Relaxed structures: C2 BaTi2O5(10-1) on Amm2 BaTiO3(010)

1 cell of BaTi2O5(10-1) on 3 of BaTiO3(010), with [010] along [100]; the film is strained by +1.4% and −1.9% in the plane and +0.1% along its normal. The learned potential PET-MAD placed the film on the substrate, for up to three pairs of terminations. DFT then relaxed up to 6 Å on each side of the interface, with the rest of the substrate held and the rest of the film rigid, and the same atoms of each slab alone.

The strained slab of C2 BaTi2O5(10-1) alone (15 Ba, 75 O and 30 Ti atoms), relaxed in r2SCAN+rVV10:
120
Lattice="3.9716 0 0 0 17.0498 0 0 0 35.84" pbc="T T F"
O 2.135 15.18 6.669
O 2.062 3.905 6.944
Ti 3.926 15.185 7.099
O 0.152 5.806 7.825
O 0.04 10.891 7.997
Ti 1.887 5.356 8.105
O 0.039 2.242 8.208
Ti 1.957 2.603 8.197
O 0.044 13.754 8.251
O 0.036 16.413 8.314
Ba 0.024 8.401 8.524
Ti 0.043 12.107 9.146
O 1.918 4 9.391
O 2.015 1.053 9.46
O 2.081 6.68 9.576
O 2.026 12.146 9.679
Ti 0.011 1.009 9.795
Ba 1.985 15.062 9.786
O 2.025 9.319 9.894
Ba 3.945 4.825 11.022
Ti 2.056 10.729 11.041
O 0.04 11.107 11.008
O 0.007 2.19 11.076
O 0.052 16.61 11.068
O 0.093 7.737 11.192
Ti 1.895 7.83 11.219
O 0.029 13.841 11.284
O 2.026 9.414 12.434
O 2.001 4.008 12.563
O 2.026 12.149 12.631
Ti 0.054 12.593 12.615
Ti 3.856 15.444 12.554
O 2.056 15.477 12.56
O 2.041 6.647 12.727
Ba 1.979 1.336 12.766
O 0.028 13.901 13.824
Ti 2.015 5.137 13.853
O 0.036 11.018 13.979
Ba 0.006 8.081 14.091
O 0.046 16.608 14.091
O 0.035 5.149 14.201
Ti 2.019 11.03 14.328
O 0.029 2.268 14.356
Ba 1.98 14.831 15.418
O 2.025 4.018 15.55
O 2.042 9.522 15.459
O 2.057 0.687 15.648
Ti 3.859 0.724 15.629
Ti 0.05 3.576 15.568
O 2.004 12.16 15.618
O 2.01 6.759 15.692
O 0.027 2.364 16.945
O 0.07 8.438 16.992
Ti 1.87 8.402 17.012
O 0.015 14.016 17.021
O 0.04 5.107 17.089
Ti 2.04 5.551 17.073
Ba 3.965 11.344 17.224
O 0.055 16.655 17.185
O 2.014 6.86 18.282
Ti 0.029 15.145 18.311
O 2.021 3.976 18.437
Ba 1.992 1.039 18.549
O 2.032 9.566 18.549
O 2.021 15.156 18.659
Ti 0.033 3.989 18.786
O 2.015 12.276 18.813
O 0.056 2.48 19.917
Ba 3.966 7.79 19.875
Ti 2.036 13.584 20.026
O 0.039 14.026 20.007
O 0.018 5.118 20.075
O 0.071 10.695 20.105
Ti 1.873 10.732 20.087
O 0.025 16.767 20.149
O 2.056 1.397 21.45
O 2.013 12.372 21.403
Ti 3.856 1.361 21.47
O 2.001 6.974 21.479
O 2.026 15.114 21.546
Ti 0.054 15.559 21.53
O 2.041 9.613 21.642
Ba 1.979 4.302 21.681
O 0.028 16.867 22.739
Ti 2.015 8.103 22.768
O 0.036 13.984 22.894
O 0.046 2.524 23.006
Ba 0.006 11.047 23.007
O 0.035 8.114 23.116
Ti 2.019 13.996 23.244
O 0.029 5.234 23.271
O 2.033 12.46 24.249
Ba 1.982 0.742 24.252
Ti 3.842 3.761 24.53
Ti 0.064 6.6 24.496
O 2.023 6.956 24.46
O 2.064 3.59 24.577
O 2.015 9.654 24.555
O 2.009 15.129 24.562
O 0.028 5.274 25.76
O 0.053 11.403 25.797
Ti 1.898 11.4 25.847
O 0.035 8.039 26.014
Ti 2.051 8.479 25.996
O 0.02 16.959 26.052
O 0.054 2.604 26.218
Ba 3.971 14.265 26.282
Ti 0.03 1.135 27.217
O 2.009 9.884 27.15
O 2.022 12.565 27.243
O 2.018 7.11 27.424
Ba 2.006 4.459 27.471
O 2.019 1.228 27.702
Ti 0.036 7.175 28.019
O 2.013 15.457 28.134
Ba 3.968 10.802 28.493
O 0.03 5.516 28.656
Ti 2.015 16.898 28.946
O 0.032 0.206 29.162
O 0.034 8.474 29.151

The interface (36 Ba, 138 O and 51 Ti atoms), relaxed in r2SCAN+rVV10:
225
Lattice="3.9716 0 0 0 17.0498 0 0 0 57.6" pbc="T T F"
O 1.984 1.417 7.259
O 1.984 7.101 7.259
O 1.984 12.784 7.259
Ba 0.003 0.006 8.319
Ba 0.003 5.689 8.319
Ba 0.003 11.373 8.319
O 3.967 3.015 8.416
O 3.967 8.698 8.416
O 3.967 14.382 8.416
Ti 1.995 2.628 8.502
Ti 1.995 8.311 8.502
Ti 1.995 13.994 8.502
O 1.982 4.432 9.803
O 1.982 10.115 9.803
O 1.982 15.799 9.803
O 1.986 1.513 9.922
O 1.986 7.196 9.922
O 1.986 12.879 9.922
Ti 1.992 5.599 11.248
Ti 1.992 11.283 11.248
Ti 1.992 16.966 11.248
O 3.968 0.065 11.252
Ba 0.003 2.854 11.302
O 3.968 5.748 11.252
Ba 0.003 8.537 11.302
O 3.968 11.431 11.252
Ba 0.003 14.221 11.302
O 1.986 1.513 12.712
O 1.986 4.354 12.666
O 1.986 7.196 12.712
O 1.986 10.038 12.666
O 1.986 12.879 12.712
O 1.986 15.721 12.666
Ba 0 0.008 14.106
Ti 1.986 2.783 14.106
O 0 2.919 14.106
Ba 0 5.691 14.106
Ti 1.986 8.466 14.106
O 0 8.603 14.106
Ba 0 11.374 14.106
Ti 1.986 14.149 14.106
O 0 14.286 14.106
O 1.986 1.513 15.5
O 1.986 4.354 15.546
O 1.986 7.196 15.5
O 1.986 10.038 15.546
O 1.986 12.879 15.5
O 1.986 15.721 15.546
O 0 0.078 16.94
Ba 0 2.849 16.94
Ti 1.986 5.625 16.94
O 0 5.761 16.94
Ba 0 8.532 16.94
Ti 1.986 11.308 16.94
O 0 11.444 16.94
Ba 0 14.216 16.94
Ti 1.986 16.991 16.94
O 1.986 4.354 18.334
O 1.986 10.038 18.334
O 1.986 15.721 18.334
O 1.986 1.513 18.38
O 1.986 7.196 18.38
O 1.986 12.879 18.38
Ba 0 0.008 19.774
Ti 1.986 2.783 19.774
O 0 2.919 19.774
Ba 0 5.691 19.774
Ti 1.986 8.466 19.774
O 0 8.603 19.774
Ba 0 11.374 19.774
Ti 1.986 14.149 19.774
O 0 14.286 19.774
O 1.988 1.541 21.145
O 1.978 12.869 21.144
O 1.994 4.376 21.222
O 2 7.204 21.184
O 1.991 15.724 21.227
O 1.972 10.009 21.267
O 0.021 0.101 22.595
Ba 3.954 2.852 22.566
Ti 1.93 5.625 22.582
O 0.044 5.793 22.618
Ba 0.016 8.574 22.611
O 3.922 11.404 22.634
Ba 3.966 14.246 22.56
Ti 1.945 17.026 22.628
Ti 2.066 11.3 22.679
O 1.964 12.88 23.918
O 2.008 1.536 23.967
O 2.013 4.412 24.013
O 2.007 7.19 24.095
O 1.977 10.049 24.144
O 1.987 15.869 24.064
O 0.054 2.932 25.262
Ti 1.977 14.102 25.296
O 3.969 14.472 25.318
Ba 3.951 0.133 25.445
Ti 1.883 2.857 25.352
Ti 2.017 8.389 25.4
Ba 3.963 5.628 25.567
O 3.962 8.701 25.588
Ba 0.005 11.531 25.704
O 1.989 13.005 26.6
O 1.994 1.504 26.692
O 2.039 4.115 26.913
O 1.995 7.272 26.896
O 0.028 10.995 28.155
Ti 2.139 2.565 28.273
O 0.065 5.714 28.253
Ti 1.894 5.573 28.423
O 0.015 2.295 28.485
Ba 3.964 8.458 28.629
O 0.024 13.9 28.729
Ti 0.035 12.265 29.365
O 1.992 4.062 29.479
O 2.026 1.136 29.667
O 2.028 6.74 29.892
O 2.015 12.26 29.927
Ba 2.003 15.026 29.934
O 2.014 9.443 30.138
Ti 0.045 1.24 30.158
O 0.053 16.71 31.136
Ba 3.955 4.985 31.196
Ti 2.055 10.859 31.256
O 0.032 11.274 31.281
O 0.022 2.361 31.436
O 0.071 7.87 31.442
Ti 1.858 8.002 31.479
O 0.031 14.018 31.556
O 2.002 9.56 32.688
O 2.001 4.136 32.825
Ti 0.054 12.723 32.846
Ti 3.852 15.585 32.779
O 2.063 15.682 32.754
O 2.022 12.299 32.858
O 2.04 6.81 32.985
Ba 1.984 1.494 33.062
Ti 2.012 5.302 34.088
O 0.025 14.066 34.059
O 0.033 11.182 34.214
Ba 0.003 8.246 34.326
O 0.043 16.773 34.326
O 0.032 5.313 34.436
O 0.026 2.433 34.591
Ti 2.016 11.195 34.563
O 2.038 9.687 35.694
Ba 1.977 14.996 35.653
Ti 0.047 3.74 35.803
O 2.021 4.182 35.785
O 2.054 0.852 35.883
Ti 3.856 0.889 35.864
O 2.007 6.923 35.927
O 2.001 12.325 35.853
O 0.024 2.529 37.18
O 0.067 8.603 37.227
Ti 1.867 8.567 37.247
O 0.037 5.271 37.324
Ti 2.037 5.715 37.307
O 0.012 14.181 37.256
O 0.052 16.82 37.42
Ba 3.962 11.508 37.459
O 2.01 7.024 38.516
Ti 0.026 15.31 38.546
O 2.018 4.141 38.672
Ba 1.989 1.204 38.784
O 2.029 9.731 38.784
O 2.018 15.321 38.894
Ti 0.03 4.153 39.021
O 2.012 12.441 39.048
Ba 3.963 7.954 40.11
O 0.053 2.645 40.152
O 0.036 14.19 40.242
O 0.015 5.283 40.31
O 0.068 10.86 40.34
Ti 1.87 10.897 40.322
Ti 2.033 13.748 40.261
O 0.022 16.931 40.384
O 2.01 12.536 41.638
Ti 3.853 1.525 41.704
O 2.053 1.561 41.685
O 1.998 7.139 41.713
O 2.023 15.279 41.781
Ti 0.051 15.723 41.765
Ba 1.976 4.466 41.916
O 2.038 9.778 41.877
Ti 2.012 8.268 43.003
O 0.025 17.032 42.974
O 0.033 14.149 43.129
O 0.043 2.689 43.241
Ba 0.003 11.212 43.242
O 0.032 8.279 43.351
O 0.026 5.399 43.506
Ti 2.016 14.161 43.479
Ba 1.969 0.949 44.523
O 2.059 12.678 44.625
Ti 0.062 6.715 44.727
O 2.025 7.161 44.711
O 1.993 15.34 44.722
O 2.057 3.79 44.793
Ti 3.841 3.872 44.802
O 2.015 9.911 44.881
O 0.028 5.437 46.013
Ti 1.887 11.414 46.094
O 0.096 11.572 46.149
O 3.969 0.023 46.173
O 0.034 8.187 46.292
Ti 2.082 8.528 46.32
Ba 3.936 14.415 46.277
O 0.049 2.729 46.385
Ti 0.013 1.182 47.423
O 2.03 9.979 47.43
O 2.019 7.182 47.648
Ba 2.001 4.407 47.699
O 2.085 12.641 47.786
O 2.015 1.319 47.89
O 1.923 15.336 47.919
Ti 0.039 7.17 48.263
O 0.029 5.513 48.882
Ba 0.028 10.809 48.854
O 0.027 0.105 49.101
Ti 2.001 16.699 49.134
Ti 1.864 13.926 49.178
O 0.041 8.412 49.436
O 0.15 13.511 49.519
O 2.059 15.444 50.374

The strained slab of C2 BaTi2O5(10-1) alone (15 Ba, 75 O and 30 Ti atoms), relaxed in r2SCAN+rVV10:
120
Lattice="3.9716 0 0 0 17.0498 0 0 0 38.4" pbc="T T F"
O 2.067 4.036 7.608
O 0.152 5.954 8.477
O 0.033 11.069 8.561
Ti 1.996 2.778 8.845
Ti 1.869 5.544 8.798
O 0.025 2.318 8.875
Ba 0.027 8.648 9.127
O 0.024 13.959 9.098
Ti 0.035 12.31 9.735
O 2.012 1.118 10.082
O 1.913 4.139 10.065
O 2.084 6.827 10.203
O 2.016 12.299 10.342
Ba 1.999 15.085 10.281
O 2.03 9.492 10.546
Ti 0.011 1.241 10.553
O 0.046 16.74 11.582
Ba 3.936 5.066 11.71
Ti 2.075 10.943 11.661
O 0.032 11.292 11.693
O 3.969 2.398 11.805
O 0.093 7.908 11.834
Ti 1.891 8.059 11.888
O 0.028 14.037 11.967
O 2.014 9.565 13.093
Ti 3.843 15.604 13.186
O 2.057 15.692 13.179
O 1.992 4.139 13.257
O 2.024 12.31 13.268
Ti 0.056 12.756 13.256
O 2.052 6.8 13.358
Ba 1.969 1.49 13.452
Ti 2.01 5.317 14.505
O 0.023 14.081 14.475
O 0.031 11.197 14.631
Ba 0.001 8.261 14.743
O 0.041 16.788 14.743
O 0.03 5.328 14.852
O 0.025 2.448 15.007
Ti 2.014 11.21 14.98
O 2.037 9.702 16.111
Ba 1.975 15.011 16.069
Ti 0.045 3.756 16.22
O 2.02 4.197 16.201
O 2.052 0.867 16.299
Ti 3.854 0.904 16.281
O 2.006 6.939 16.343
O 1.999 12.34 16.269
O 0.022 2.543 17.597
O 0.065 8.618 17.644
O 0.035 5.286 17.74
Ti 2.035 5.731 17.724
Ti 1.865 8.582 17.663
O 0.01 14.196 17.672
O 0.05 16.835 17.836
Ba 3.96 11.523 17.875
O 2.009 7.039 18.933
Ti 0.024 15.325 18.962
O 2.017 4.156 19.088
Ba 1.987 1.219 19.201
O 2.027 9.746 19.2
O 2.016 15.336 19.31
Ti 0.028 4.168 19.438
O 2.01 12.456 19.465
Ba 3.961 7.969 20.527
O 0.051 2.66 20.568
O 0.013 5.298 20.727
Ti 1.868 10.912 20.739
Ti 2.031 13.763 20.677
O 0.034 14.205 20.659
O 0.066 10.875 20.757
O 0.02 16.946 20.801
Ti 3.851 1.54 22.121
O 2.051 1.576 22.101
O 1.996 7.154 22.13
O 2.008 12.551 22.055
O 2.021 15.294 22.198
Ti 0.05 15.738 22.182
Ba 1.974 4.481 22.333
O 2.036 9.793 22.294
Ti 2.01 8.283 23.42
O 0.023 17.047 23.391
O 0.031 14.164 23.546
O 0.041 2.704 23.658
Ba 0.001 11.227 23.658
O 0.03 8.294 23.768
O 0.025 5.414 23.923
Ti 2.014 14.176 23.895
Ba 1.968 0.964 24.94
O 2.057 12.693 25.042
Ti 0.06 6.73 25.144
O 2.024 7.176 25.127
O 1.991 15.355 25.138
O 2.055 3.805 25.21
Ti 3.839 3.887 25.219
O 2.013 9.926 25.298
O 0.026 5.452 26.429
Ti 1.885 11.428 26.511
O 3.968 0.038 26.59
O 0.095 11.588 26.566
O 0.032 8.202 26.709
Ti 2.08 8.543 26.736
Ba 3.934 14.43 26.694
O 0.047 2.744 26.802
Ti 0.011 1.197 27.84
O 2.028 9.995 27.847
Ba 1.999 4.422 28.115
O 2.018 7.197 28.064
O 2.083 12.656 28.203
O 2.013 1.334 28.306
O 1.922 15.351 28.335
Ti 0.037 7.185 28.68
O 0.027 5.528 29.298
Ba 0.026 10.825 29.271
O 0.025 0.12 29.517
Ti 1.862 13.941 29.595
Ti 2 16.714 29.551
O 0.039 8.427 29.852
O 0.148 13.526 29.936
O 2.058 15.459 30.79

The interface (36 Ba, 138 O and 51 Ti atoms), relaxed in r2SCAN+rVV10:
225
Lattice="3.9716 0 0 0 17.0498 0 0 0 57.6" pbc="T T F"
O 1.984 1.417 7.075
O 1.984 7.101 7.075
O 1.984 12.784 7.075
Ba 0.003 0.006 8.134
Ba 0.003 5.689 8.134
Ba 0.003 11.373 8.134
O 3.967 3.015 8.232
O 3.967 8.698 8.232
O 3.967 14.382 8.232
Ti 1.995 2.628 8.317
Ti 1.995 8.311 8.317
Ti 1.995 13.994 8.317
O 1.982 4.432 9.618
O 1.982 10.115 9.618
O 1.982 15.799 9.618
O 1.986 1.513 9.737
O 1.986 7.196 9.737
O 1.986 12.879 9.737
O 3.968 0.065 11.067
Ba 0.003 2.854 11.117
Ti 1.992 5.599 11.064
O 3.968 5.748 11.067
Ba 0.003 8.537 11.117
Ti 1.992 11.283 11.064
O 3.968 11.431 11.067
Ba 0.003 14.221 11.117
Ti 1.992 16.966 11.064
O 1.986 1.513 12.527
O 1.986 4.354 12.481
O 1.986 7.196 12.527
O 1.986 10.038 12.481
O 1.986 12.879 12.527
O 1.986 15.721 12.481
Ba 0 0.008 13.921
Ti 1.986 2.783 13.921
O 0 2.919 13.921
Ba 0 5.691 13.921
Ti 1.986 8.466 13.921
O 0 8.603 13.921
Ba 0 11.374 13.921
Ti 1.986 14.149 13.921
O 0 14.286 13.921
O 1.986 1.513 15.315
O 1.986 7.196 15.315
O 1.986 12.879 15.315
O 1.986 4.354 15.361
O 1.986 10.038 15.361
O 1.986 15.721 15.361
O 0 0.078 16.755
Ba 0 2.849 16.755
Ti 1.986 5.625 16.755
O 0 5.761 16.755
Ba 0 8.532 16.755
Ti 1.986 11.308 16.755
O 0 11.444 16.755
Ba 0 14.216 16.755
Ti 1.986 16.991 16.755
O 1.986 4.354 18.149
O 1.986 10.038 18.149
O 1.986 15.721 18.149
O 1.986 1.513 18.196
O 1.986 7.196 18.196
O 1.986 12.879 18.196
Ba 0 0.008 19.59
Ti 1.986 2.783 19.59
O 0 2.919 19.59
Ba 0 5.691 19.59
Ti 1.986 8.466 19.59
O 0 8.603 19.59
Ba 0 11.374 19.59
Ti 1.986 14.149 19.59
O 0 14.286 19.59
O 1.99 1.537 20.964
O 2.001 7.148 20.989
O 1.976 12.912 20.952
O 1.999 4.354 21.063
O 1.973 9.977 21.079
O 1.989 15.732 21.057
Ba 3.961 2.877 22.346
O 0.026 0.119 22.424
Ti 1.934 5.678 22.387
O 0.052 5.751 22.449
Ba 0.02 8.609 22.434
O 3.921 11.408 22.421
Ba 3.964 14.173 22.378
Ti 1.934 16.979 22.42
Ti 2.057 11.266 22.583
O 1.99 1.585 23.751
O 2.009 7.174 23.81
O 1.967 12.867 23.768
O 2.027 4.419 23.913
O 1.994 15.884 23.904
O 1.968 10.072 23.969
Ti 1.941 2.771 25.055
Ti 1.98 14.11 25.085
O 0.003 14.472 25.122
O 0.052 3.044 25.221
Ba 0.025 5.741 25.242
Ti 2.064 8.354 25.217
O 3.94 8.59 25.235
Ba 0.003 0.055 25.384
Ba 0.01 11.537 26.127
O 2.02 1.51 26.411
O 1.978 7.119 26.521
O 1.994 13.195 26.541
O 0.024 9.841 28.037
O 0.028 0.712 28.203
Ti 2.009 1.254 28.312
O 0.021 12.516 28.563
Ba 3.964 7.297 28.695
O 2.004 2.708 29.143
Ti 0.028 10.955 29.401
O 2.014 16.808 29.57
Ba 2 13.721 29.79
O 2.017 5.522 29.947
O 2.013 11.001 29.867
Ti 0.024 16.904 30.032
O 2.002 8.214 30.074
Ba 3.971 3.752 30.904
O 0.048 15.373 30.998
O 0.015 1.068 31.224
O 0.03 9.986 31.243
Ti 2.031 9.548 31.288
Ti 1.903 6.636 31.354
O 0.048 6.678 31.406
O 0.022 12.739 31.433
O 2.062 14.442 32.645
O 2.006 2.933 32.663
O 2.015 8.401 32.697
Ti 3.844 14.316 32.694
O 2.018 11.097 32.774
Ti 0.052 11.464 32.76
Ba 1.981 0.299 32.963
O 2.024 5.601 32.961
Ti 2.011 4.06 33.984
O 0.024 12.824 33.955
O 0.032 9.941 34.11
Ba 0.002 7.004 34.222
O 0.042 15.53 34.222
O 0.032 4.071 34.332
O 0.026 1.191 34.487
Ti 2.015 9.953 34.459
Ba 1.977 13.754 35.549
O 2.038 8.445 35.59
Ti 0.047 2.498 35.699
O 2.021 2.94 35.681
O 2 11.083 35.749
O 2.007 5.681 35.823
O 2.053 16.66 35.779
Ti 3.855 16.697 35.76
O 0.024 1.286 37.077
Ti 1.866 7.325 37.143
O 0.066 7.361 37.123
O 0.036 4.029 37.22
Ti 2.037 4.473 37.204
O 0.011 12.939 37.152
O 0.052 15.578 37.316
Ba 3.961 10.266 37.355
O 2.01 5.782 38.413
Ti 0.025 14.068 38.442
O 2.018 2.899 38.568
O 2.028 8.489 38.68
Ba 1.988 17.012 38.68
O 2.018 14.079 38.79
Ti 0.029 2.911 38.917
O 2.012 11.199 38.944
O 0.052 1.403 40.048
Ba 3.962 6.712 40.006
O 0.035 12.948 40.138
O 0.014 4.041 40.206
O 0.068 9.618 40.236
Ti 1.869 9.655 40.218
Ti 2.033 12.506 40.157
O 0.021 15.689 40.28
O 2.009 11.294 41.534
O 2.052 0.319 41.581
Ti 3.852 0.283 41.601
O 1.997 5.897 41.609
O 2.022 14.037 41.677
Ti 0.051 14.481 41.661
Ba 1.976 3.224 41.812
O 2.037 8.536 41.773
Ti 2.011 7.026 42.899
O 0.024 15.79 42.87
O 0.032 12.906 43.025
O 0.042 1.447 43.138
Ba 0.002 9.97 43.138
O 0.032 7.037 43.247
O 0.026 4.157 43.402
Ti 2.015 12.919 43.375
O 2.038 11.411 44.505
Ba 1.977 16.72 44.464
Ti 0.047 5.465 44.614
O 2.021 5.906 44.596
O 2.053 2.576 44.694
Ti 3.855 2.613 44.676
O 2.007 8.648 44.738
O 2 14.049 44.664
O 0.024 4.219 45.939
Ti 1.879 10.241 46.005
O 0.081 10.32 46.028
O 0.005 15.87 46.149
O 0.055 1.446 46.156
O 0.033 6.966 46.205
Ti 2.05 7.342 46.151
Ba 3.946 13.245 46.211
O 2.014 8.739 47.305
Ba 1.981 3.003 47.434
Ti 0.02 17.048 47.433
O 2.019 5.931 47.544
O 2.064 11.373 47.64
O 1.939 14.062 47.837
O 2.008 17.012 47.762
Ti 0.035 5.973 48.081
Ba 0.009 9.645 48.679
O 0.027 1.656 48.903
O 0.04 4.324 48.966
Ti 2.021 15.455 49.024
O 0.018 15.814 49.016
Ti 1.866 12.702 49.123
O 0.033 7.182 49.239
O 0.132 12.239 49.407
Ti 3.931 2.89 50.112
O 2.039 14.146 50.283
O 2.125 2.89 50.543

The strained slab of C2 BaTi2O5(10-1) alone (15 Ba, 75 O and 30 Ti atoms), relaxed in r2SCAN+rVV10:
120
Lattice="3.9716 0 0 0 17.0498 0 0 0 35.84" pbc="T T F"
O 0.028 0.805 6.675
O 0.024 9.604 6.698
Ti 2.013 1.177 6.878
O 0.024 12.55 7.176
Ba 3.966 7.242 7.369
O 2.01 2.624 7.682
Ti 0.029 10.897 7.834
O 2.015 16.89 8.163
O 2.014 10.961 8.429
Ba 2.003 13.623 8.395
O 2.018 5.511 8.592
Ti 0.027 16.932 8.629
O 2.005 8.182 8.685
Ba 3.971 3.792 9.561
O 0.048 15.444 9.595
O 0.018 1.099 9.808
Ti 2.037 9.588 9.839
O 0.031 10.032 9.823
O 0.049 6.668 10.037
Ti 1.902 6.671 9.999
O 0.028 12.789 10.081
O 2.064 14.481 11.249
O 2.006 2.945 11.273
O 2.015 8.408 11.276
Ti 3.847 14.309 11.318
O 2.019 11.104 11.377
Ti 0.054 11.462 11.35
Ba 1.98 0.294 11.593
O 2.026 5.611 11.592
Ti 2.011 4.072 12.6
O 0.024 12.837 12.571
O 0.032 9.953 12.726
Ba 0.002 7.017 12.839
O 0.042 15.543 12.838
O 0.032 4.084 12.948
O 0.026 1.204 13.103
Ti 2.015 9.966 13.075
O 2.038 8.458 14.206
Ba 1.977 13.767 14.165
Ti 0.047 2.511 14.315
O 2.021 2.953 14.297
O 2.007 5.694 14.439
O 2 11.095 14.365
O 2.053 16.673 14.395
Ti 3.855 16.71 14.377
O 0.024 1.299 15.693
O 0.066 7.374 15.739
O 0.036 4.042 15.836
Ti 2.037 4.486 15.82
Ti 1.866 7.338 15.759
O 0.011 12.951 15.768
O 0.052 15.591 15.932
Ba 3.961 10.279 15.971
O 2.01 5.795 17.029
Ti 0.025 14.08 17.058
O 2.018 2.911 17.184
O 2.028 8.501 17.296
Ba 1.988 17.025 17.296
O 2.018 14.092 17.406
Ti 0.029 2.924 17.533
O 2.012 11.211 17.561
Ba 3.962 6.725 18.622
O 0.052 1.416 18.664
O 0.014 4.053 18.823
Ti 1.869 9.668 18.834
Ti 2.033 12.519 18.773
O 0.035 12.961 18.754
O 0.068 9.631 18.853
O 0.021 15.702 18.896
O 2.052 0.332 20.197
Ti 3.852 0.296 20.217
O 1.997 5.91 20.226
O 2.009 11.307 20.15
O 2.022 14.05 20.294
Ti 0.051 14.494 20.277
Ba 1.976 3.237 20.428
O 2.037 8.549 20.389
Ti 2.011 7.038 21.515
O 0.024 15.803 21.486
O 0.032 12.919 21.642
O 0.042 1.46 21.754
Ba 0.002 9.983 21.754
O 0.032 7.05 21.863
O 0.026 4.17 22.018
Ti 2.015 12.932 21.991
O 2.038 11.424 23.122
Ba 1.977 16.733 23.08
Ti 0.047 5.477 23.23
O 2.021 5.919 23.212
O 2.053 2.589 23.31
Ti 3.855 2.626 23.292
O 2 14.061 23.28
O 2.007 8.66 23.354
O 0.024 4.232 24.555
O 0.081 10.332 24.644
Ti 1.879 10.254 24.621
O 0.055 1.459 24.772
O 0.033 6.979 24.822
Ti 2.05 7.355 24.767
Ba 3.946 13.258 24.828
O 0.005 15.883 24.765
O 2.014 8.752 25.921
Ti 0.02 0.011 26.049
Ba 1.981 3.016 26.05
O 2.019 5.944 26.16
O 2.064 11.385 26.256
O 2.008 17.025 26.378
O 1.939 14.075 26.453
Ti 0.035 5.985 26.697
Ba 0.009 9.658 27.295
O 0.027 1.669 27.519
O 0.04 4.337 27.582
Ti 2.021 15.468 27.64
O 0.018 15.827 27.632
Ti 1.866 12.715 27.739
O 0.033 7.194 27.855
O 0.132 12.252 28.023
Ti 3.931 2.903 28.728
O 2.039 14.159 28.899
O 2.125 2.903 29.159
